Relaxed structures: FeSbO4

Biaxial strain was applied to FeSbO4 in the (001) plane. Positive strain is tensile. Indices refer to the conventional cell of the ordered crystal (I41md). The atoms and the rest of the lattice relaxed, so that the only stress is the imposed one.

FeSbO4 (I41md), spin-polarized, relaxed in HSE06:
{"group": "I4_1md", "cell": {"a": 6.543, "c": 6.163}, "sites": [["Fe", "4a", 0, 0, 0.7513], ["O", "8b", 0, 0.1929, 0.4838], ["O", "8b", 0, 0.1967, 0.9961], ["Sb", "4a", 0, 0, 0.2342]]}

FeSbO4 (I41md), -2.4% biaxial strain in the (001) plane, spin-polarized, relaxed in HSE06:
{"group": "I4_1md", "cell": {"a": 6.386, "c": 6.275}, "sites": [["Fe", "4a", 0, 0, 0.7522], ["O", "8b", 0, 0.192, 0.4831], ["O", "8b", 0, 0.1977, 0.9967], ["Sb", "4a", 0, 0, 0.2337]]}

FeSbO4 (I41md), -2.4% biaxial strain in the (001) plane, spin-polarized, relaxed in PBEsol:
{"group": "I4_1md", "cell": {"a": 6.378, "c": 6.301}, "sites": [["Fe", "4a", 0, 0, 0.7537], ["O", "8b", 0, 0.1914, 0.486], ["O", "8b", 0, 0.2002, 0.9928], ["Sb", "4a", 0, 0, 0.234]]}

FeSbO4 (I41md), -2.4% biaxial strain in the (001) plane, spin-polarized, relaxed in r2SCAN:
{"group": "I4_1md", "cell": {"a": 6.39, "c": 6.297}, "sites": [["Fe", "4a", 0, 0, 0.7534], ["O", "8b", 0, 0.1921, 0.4834], ["O", "8b", 0, 0.1985, 0.9956], ["Sb", "4a", 0, 0, 0.234]]}

FeSbO4 (I41md), -1.2% biaxial strain in the (001) plane, spin-polarized, relaxed in HSE06:
{"group": "I4_1md", "cell": {"a": 6.465, "c": 6.216}, "sites": [["Fe", "4a", 0, 0, 0.7517], ["O", "8b", 0, 0.1925, 0.4835], ["O", "8b", 0, 0.1973, 0.9964], ["Sb", "4a", 0, 0, 0.2339]]}

FeSbO4 (I41md), -1.2% biaxial strain in the (001) plane, spin-polarized, relaxed in PBEsol:
{"group": "I4_1md", "cell": {"a": 6.456, "c": 6.242}, "sites": [["Fe", "4a", 0, 0, 0.7537], ["O", "8b", 0, 0.1921, 0.4863], ["O", "8b", 0, 0.1996, 0.9924], ["Sb", "4a", 0, 0, 0.2341]]}

FeSbO4 (I41md), -1.2% biaxial strain in the (001) plane, spin-polarized, relaxed in r2SCAN:
{"group": "I4_1md", "cell": {"a": 6.468, "c": 6.237}, "sites": [["Fe", "4a", 0, 0, 0.7529], ["O", "8b", 0, 0.1927, 0.4839], ["O", "8b", 0, 0.1982, 0.9953], ["Sb", "4a", 0, 0, 0.2342]]}

FeSbO4 (I41md), +1.2% biaxial strain in the (001) plane, spin-polarized, relaxed in HSE06:
{"group": "I4_1md", "cell": {"a": 6.622, "c": 6.114}, "sites": [["Fe", "4a", 0, 0, 0.7509], ["O", "8b", 0, 0.1929, 0.4842], ["O", "8b", 0, 0.1958, 0.9958], ["Sb", "4a", 0, 0, 0.2345]]}

FeSbO4 (I41md), +1.2% biaxial strain in the (001) plane, spin-polarized, relaxed in PBEsol:
{"group": "I4_1md", "cell": {"a": 6.613, "c": 6.134}, "sites": [["Fe", "4a", 0, 0, 0.753], ["O", "8b", 0, 0.1928, 0.4874], ["O", "8b", 0, 0.1978, 0.9914], ["Sb", "4a", 0, 0, 0.2347]]}

FeSbO4 (I41md), +1.2% biaxial strain in the (001) plane, spin-polarized, relaxed in r2SCAN:
{"group": "I4_1md", "cell": {"a": 6.626, "c": 6.131}, "sites": [["Fe", "4a", 0, 0, 0.7519], ["O", "8b", 0, 0.1933, 0.4848], ["O", "8b", 0, 0.1967, 0.9946], ["Sb", "4a", 0, 0, 0.2347]]}

FeSbO4 (I41md), +2.4% biaxial strain in the (001) plane, spin-polarized, relaxed in HSE06:
{"group": "I4_1md", "cell": {"a": 6.7, "c": 6.07}, "sites": [["Fe", "4a", 0, 0, 0.7505], ["O", "8b", 0, 0.1927, 0.4846], ["O", "8b", 0, 0.1946, 0.9954], ["Sb", "4a", 0, 0, 0.2348]]}

FeSbO4 (I41md), +2.4% biaxial strain in the (001) plane, spin-polarized, relaxed in PBEsol:
{"group": "I4_1md", "cell": {"a": 6.692, "c": 6.087}, "sites": [["Fe", "4a", 0, 0, 0.7526], ["O", "8b", 0, 0.1928, 0.4881], ["O", "8b", 0, 0.1964, 0.9908], ["Sb", "4a", 0, 0, 0.235]]}

FeSbO4 (I41md), +2.4% biaxial strain in the (001) plane, spin-polarized, relaxed in r2SCAN:
{"group": "I4_1md", "cell": {"a": 6.704, "c": 6.086}, "sites": [["Fe", "4a", 0, 0, 0.7515], ["O", "8b", 0, 0.1932, 0.4853], ["O", "8b", 0, 0.1956, 0.9942], ["Sb", "4a", 0, 0, 0.235]]}

FeSbO4 (I41md), +2.4% biaxial strain in the (001) plane, other dimensions held, spin-polarized, relaxed in HSE06:
{"group": "I4_1md", "cell": {"a": 6.7, "c": 6.163}, "sites": [["Fe", "4a", 0, 0, 0.7515], ["O", "8b", 0, 0.1921, 0.4835], ["O", "8b", 0, 0.1941, 0.9962], ["Sb", "4a", 0, 0, 0.2346]]}

FeSbO4 (I41md), +2.4% biaxial strain in the (001) plane, other dimensions held, spin-polarized, relaxed in PBEsol:
{"group": "I4_1md", "cell": {"a": 6.692, "c": 6.186}, "sites": [["Fe", "4a", 0, 0, 0.7539], ["O", "8b", 0, 0.1922, 0.4867], ["O", "8b", 0, 0.1959, 0.9916], ["Sb", "4a", 0, 0, 0.2349]]}

FeSbO4 (I41md), +2.4% biaxial strain in the (001) plane, other dimensions held, spin-polarized, relaxed in r2SCAN:
{"group": "I4_1md", "cell": {"a": 6.704, "c": 6.182}, "sites": [["Fe", "4a", 0, 0, 0.7525], ["O", "8b", 0, 0.1926, 0.4841], ["O", "8b", 0, 0.1951, 0.9949], ["Sb", "4a", 0, 0, 0.2348]]}
